Relaxed point defects in Mg2Sn2AsP3 (C2)

Each is one defect in a periodic cell, named by the atoms that it adds and removes. Nearby atoms may have rearranged, and its site needn't be the most stable one. Unless it was free, the lattice is the bulk crystal's, which may come from another functional.

Fe in place of one Sn atom (As6FeMg12P18Sn11, charge -2, atomic moments summing to 3.5 μB), relaxed in r2SCAN+rVV10:
48
Lattice="3.795 -8.8666 5.2883 3.795 8.8666 5.2883 -5.3907 0 10.6078" pbc="T T T"
P 1.255 -1.544 3.97
Mg -0.666 0.036 4.531
As 3.766 1.435 5.274
As 3.866 -4.593 5.459
Mg 1.758 3.004 5.896
Mg 1.879 -3.019 5.957
P -0.137 1.436 6.624
Sn 4.425 -0.058 7.3
Sn 4.419 5.86 7.299
Fe 4.43 -6.023 7.358
P 2.553 -7.322 7.899
P 2.455 -1.506 7.942
P 2.449 4.399 7.931
Sn 0.533 -6.044 8.552
Sn 0.486 -0.062 8.567
Sn 0.477 5.842 8.575
P 4.998 -4.563 9.106
P 5.053 1.437 9.239
P -1.465 -1.515 9.251
P -1.462 4.379 9.262
Mg 3.169 -3.022 9.875
Mg 3.127 2.952 9.912
Mg -3.348 0.068 9.973
As 1.084 -4.461 10.572
As 1.087 1.459 10.602
As 1.116 7.382 10.581
Mg -0.928 -2.963 11.286
Mg 5.608 0.046 11.322
Mg -1.004 2.902 11.313
P 3.672 -1.538 11.904
P 3.679 4.391 11.943
P -2.963 1.493 12.01
Sn 1.705 -5.975 12.599
Sn 1.722 -0.092 12.608
Sn 1.72 5.84 12.597
P -0.261 -7.409 13.242
P -0.269 4.429 13.226
P -0.228 -1.538 13.269
Sn -2.221 -0.056 13.806
Sn -2.277 5.817 13.941
Sn -2.187 -5.903 13.958
P 2.314 1.435 14.534
Mg 0.383 2.952 15.187
Mg 0.35 -3.011 15.257
As -1.572 7.397 15.899
Mg 2.87 0 16.564
P 0.946 4.37 17.225
P 0.974 -1.536 17.252

Fe in place of one Sn atom (As6FeMg12P18Sn11, atomic moments summing to 3.5 μB), relaxed in r2SCAN+rVV10:
48
Lattice="3.795 -8.8666 5.2883 3.795 8.8666 5.2883 -5.3907 0 10.6078" pbc="T T T"
P 1.255 -1.545 3.956
Mg -0.629 0.042 4.546
As 3.809 -4.622 5.502
Mg 1.75 2.985 5.897
Mg 1.837 -2.96 5.983
P -0.145 1.433 6.631
Fe 4.462 -6.018 7.34
Sn 4.414 -0.049 7.295
Sn 4.402 5.821 7.314
P 2.606 -7.295 7.835
P 2.414 4.385 7.922
P 2.461 -1.495 7.956
Sn 0.558 -5.957 8.524
Sn 0.477 -0.063 8.574
Sn 0.462 5.841 8.579
P 5.012 -4.564 9.068
P -1.456 -1.536 9.249
P 5.011 1.427 9.25
P -1.499 4.382 9.262
Mg 3.181 -2.992 9.885
Mg -3.361 0.011 9.943
Mg 3.068 2.941 9.901
As 1.116 -4.447 10.576
As 1.021 1.458 10.616
As 1.116 7.398 10.56
Mg -0.92 -2.968 11.288
Mg 5.608 0.008 11.274
Mg -1.049 2.929 11.311
P 3.669 -1.525 11.924
P 3.674 4.406 11.894
P -3.012 1.43 12.039
Sn 1.701 -5.98 12.598
Sn 1.72 -0.07 12.606
Sn 1.72 5.856 12.58
P -0.249 4.402 13.221
P -0.263 -7.412 13.261
P -0.235 -1.532 13.27
Sn -2.198 -0.065 13.886
Sn -2.227 5.816 13.903
Sn -2.216 -5.964 13.965
P 2.403 1.439 14.518
Mg 0.465 2.964 15.198
Mg 0.36 -2.985 15.267
As -1.581 1.483 15.889
As -1.58 7.353 15.904
Mg 2.882 0.01 16.569
P 0.966 -1.532 17.253
P 0.967 4.364 17.276

Fe in place of one Sn atom (As6FeMg12P18Sn11, charge +2, atomic moments summing to 2.1 μB), relaxed in r2SCAN+rVV10:
48
Lattice="3.795 -8.8666 5.2883 3.795 8.8666 5.2883 -5.3907 0 10.6078" pbc="T T T"
P 1.267 -1.578 3.963
Mg -0.626 -0.009 4.584
As 3.789 7.316 5.296
As 3.877 -4.668 5.562
Mg 1.718 2.917 5.91
Mg 1.825 -2.966 6.031
P -0.17 1.406 6.641
Fe 4.452 -6.041 7.332
Sn 4.411 -0.034 7.321
Sn 4.412 5.793 7.31
P 2.672 -7.21 7.896
P 2.394 4.387 7.874
P 2.472 -1.492 7.964
Sn 0.514 -5.923 8.546
Sn 0.467 -0.074 8.587
Sn 0.458 5.845 8.565
P 4.983 -4.641 8.953
P -1.454 -1.554 9.258
P 5.007 1.433 9.287
Mg 3.154 -2.958 9.905
Mg -3.381 -0.016 9.922
Mg 3.047 2.954 9.87
As 1.134 -4.444 10.584
As 1.018 1.465 10.602
As 1.106 7.382 10.553
Mg -0.923 -2.966 11.294
Mg 5.634 0.022 11.292
Mg -1.008 2.984 11.27
P 3.687 -1.497 11.928
P 3.676 4.392 11.884
P -2.8 -4.516 12.025
P -3.033 1.528 12.037
Sn 1.694 -5.988 12.603
Sn 1.716 -0.052 12.591
Sn 1.728 5.863 12.575
P -0.273 -1.479 13.236
P -0.228 4.386 13.226
P -0.257 -7.434 13.267
Sn -2.191 5.822 13.837
Sn -2.231 -0.042 13.926
Sn -2.209 -6.018 13.967
P 2.279 -4.464 14.524
P 2.408 1.429 14.516
Mg 0.381 -2.933 15.217
Mg 0.49 2.963 15.219
As -1.576 1.505 15.904
Mg 2.886 -0.001 16.562
P 0.941 -1.522 17.235

Fe in place of one Sn atom (As6FeMg12P18Sn11, charge -4, atomic moments summing to 2.3 μB), relaxed in r2SCAN+rVV10:
48
Lattice="3.795 -8.8666 5.2883 3.795 8.8666 5.2883 -5.3907 0 10.6078" pbc="T T T"
P 1.268 -1.556 3.984
Mg -0.65 0.063 4.485
As 3.722 1.417 5.289
As 3.914 -4.582 5.552
Mg 1.737 2.997 5.913
Mg 1.865 -3.071 5.956
P -0.16 1.431 6.629
Sn 4.401 -0.063 7.326
Sn 4.421 5.877 7.299
Fe 4.587 -5.98 7.394
P 2.809 -7.292 7.824
P 2.412 -1.532 7.94
P 2.449 4.406 7.938
Sn 0.602 -6.233 8.526
Sn 0.471 -0.064 8.578
Sn 0.477 5.861 8.572
P 4.978 -4.551 9.15
P -1.487 -1.52 9.238
P 5.059 1.455 9.248
P -1.451 4.383 9.264
Mg 3.147 -3.016 9.9
Mg 3.146 2.966 9.935
Mg -3.357 0.07 9.953
As 1.071 -4.494 10.524
As 1.1 1.462 10.608
As 1.096 7.436 10.565
Mg -0.927 -2.999 11.245
Mg -1.001 2.901 11.309
Mg 5.632 0.108 11.351
P 3.69 -1.502 11.91
P -2.964 1.498 11.953
P 3.677 4.356 11.977
Sn 1.685 -5.951 12.582
Sn 1.683 -0.116 12.625
Sn 1.728 5.837 12.56
P -0.28 -7.386 13.242
P -0.235 -1.609 13.244
P -0.274 4.441 13.204
Sn -2.21 -0.059 13.764
Sn -2.185 -5.826 13.999
Sn -2.29 5.812 13.964
P 2.19 1.402 14.551
Mg 0.316 2.95 15.175
Mg 0.349 -3.014 15.271
As -1.584 7.422 15.904
Mg 2.823 0.025 16.567
P 0.92 4.382 17.184
P 0.967 -1.533 17.273

Fe in place of one Sn atom (As6FeMg12P18Sn11, charge -3, atomic moments summing to 2.8 μB), relaxed in r2SCAN+rVV10:
48
Lattice="3.795 -8.8666 5.2883 3.795 8.8666 5.2883 -5.3907 0 10.6078" pbc="T T T"
P 1.266 -1.533 3.97
Mg -0.674 0.034 4.539
As 3.76 1.428 5.276
As 3.9 -4.581 5.485
Mg 1.895 -3.03 5.941
Mg 1.751 3.008 5.883
P -0.14 1.437 6.634
P -0.102 -4.482 6.655
Sn 4.422 -0.068 7.306
Sn 4.422 5.878 7.298
Fe 4.435 -6.004 7.352
P 2.607 -7.333 7.914
P 2.441 -1.516 7.938
P 2.455 4.402 7.924
Sn 0.558 -6.097 8.536
Sn 0.485 -0.065 8.572
Sn 0.48 5.839 8.573
P 4.954 -4.583 9.104
P -1.472 -1.516 9.246
P 5.058 1.435 9.238
P -1.456 4.376 9.263
Mg 3.172 -3.019 9.882
Mg 3.139 2.955 9.909
Mg -3.347 0.082 9.975
As 1.079 -4.471 10.547
As 1.094 1.467 10.601
As 1.105 7.379 10.588
Mg -0.924 -2.97 11.275
Mg 5.62 0.068 11.342
Mg -1.012 2.891 11.318
P 3.679 -1.529 11.908
P -2.99 1.517 11.993
Sn 1.697 -5.966 12.59
Sn 1.718 -0.096 12.611
Sn 1.724 5.822 12.593
P -0.273 -7.392 13.242
P -0.27 4.425 13.22
P -0.218 -1.558 13.264
Sn -2.211 -0.04 13.769
Sn -2.195 -5.859 13.973
Sn -2.305 5.786 13.976
P 2.298 1.43 14.542
Mg 0.369 2.95 15.181
Mg 0.355 -3.007 15.261
As -1.572 7.411 15.898
Mg 2.855 0.001 16.576
P 0.936 4.382 17.202
P 0.975 -1.546 17.274

Fe in place of one Sn atom (As6FeMg12P18Sn11, charge -1, atomic moments summing to 4.1 μB), loosely relaxed in r2SCAN+rVV10:
48
Lattice="3.795 -8.8666 5.2883 3.795 8.8666 5.2883 -5.3907 0 10.6078" pbc="T T T"
P 1.262 -1.558 3.967
Mg -0.658 0.018 4.553
As 3.782 1.47 5.284
As 3.878 -4.598 5.458
Mg 1.735 2.987 5.892
Mg 1.872 -3.011 5.979
P -0.152 1.429 6.636
Fe 4.43 -6.024 7.344
Sn 4.412 -0.045 7.303
Sn 4.402 5.842 7.302
P 2.579 -7.311 7.909
P 2.43 4.384 7.915
P 2.464 -1.508 7.951
Sn 0.548 -5.997 8.562
Sn 0.497 -0.064 8.571
Sn 0.481 5.842 8.582
P 4.997 -4.562 9.067
P -1.454 -1.521 9.242
P -1.475 4.389 9.248
P 5.045 1.434 9.252
Mg 3.17 -3.001 9.892
Mg 3.106 2.948 9.902
Mg -3.355 0.029 9.958
As 1.098 -4.441 10.586
As 1.059 1.472 10.599
As 1.115 7.384 10.577
Mg -0.932 -2.961 11.282
Mg 5.613 0.033 11.322
Mg -1.02 2.923 11.299
P 3.669 -1.524 11.925
P 3.675 4.39 11.931
P -2.983 1.482 12.011
Sn 1.696 -5.977 12.597
Sn 1.704 -0.077 12.593
Sn 1.716 5.844 12.589
P -0.254 -7.427 13.249
P -0.252 4.398 13.233
P -0.258 -1.517 13.256
Sn -2.228 -0.043 13.855
Sn -2.245 5.816 13.892
Sn -2.182 -5.949 13.96
P 2.36 1.432 14.515
Mg 0.358 -2.982 15.24
Mg 0.43 2.948 15.207
As -1.589 7.364 15.89
Mg 2.876 -0.001 16.56
P 0.959 -1.518 17.244
P 0.958 4.368 17.267

Fe in place of one Sn atom (As6FeMg12P18Sn11, charge +1, atomic moments summing to 2.9 μB), relaxed in r2SCAN+rVV10:
48
Lattice="3.795 -8.8666 5.2883 3.795 8.8666 5.2883 -5.3907 0 10.6078" pbc="T T T"
P 1.258 4.245 3.775
P 1.284 -1.543 3.959
Mg -0.605 0.058 4.544
As 3.847 -4.704 5.489
Mg 1.845 -2.973 6.003
Mg 1.763 2.982 5.959
P -0.133 1.43 6.634
Fe 4.468 -5.991 7.349
Sn 4.417 -0.055 7.291
Sn 4.418 5.83 7.31
P 2.634 -7.247 7.813
P 2.428 4.415 7.934
P 2.479 -1.51 7.96
Sn 0.55 -5.94 8.537
Sn 0.487 -0.067 8.576
Sn 0.473 5.868 8.569
P 5.005 1.429 9.238
P -1.451 -1.522 9.253
Mg 3.195 -2.998 9.898
Mg -3.382 0.023 9.923
Mg 3.074 2.957 9.899
As 1.133 -4.438 10.577
As 1.029 1.469 10.602
As 1.133 7.42 10.55
Mg -0.912 -2.951 11.286
Mg 5.616 0.027 11.261
Mg -1.008 2.988 11.278
P 3.68 -1.504 11.913
P 3.685 4.409 11.9
P -3.012 1.525 12.001
Sn 1.714 -5.976 12.593
Sn 1.723 -0.055 12.592
Sn 1.735 5.884 12.573
P -0.25 -7.416 13.238
P -0.219 4.411 13.216
P -0.265 -1.48 13.25
Sn -2.222 -5.998 13.917
Sn -2.219 -0.001 13.897
Sn -2.198 5.814 13.885
P 2.297 -4.454 14.525
P 2.413 1.437 14.51
Mg 0.366 -2.96 15.235
Mg 0.491 2.973 15.192
As -1.566 1.514 15.902
As -1.582 7.353 15.899
Mg 2.883 0 16.555
P 0.961 -1.543 17.242
P 0.982 4.377 17.271
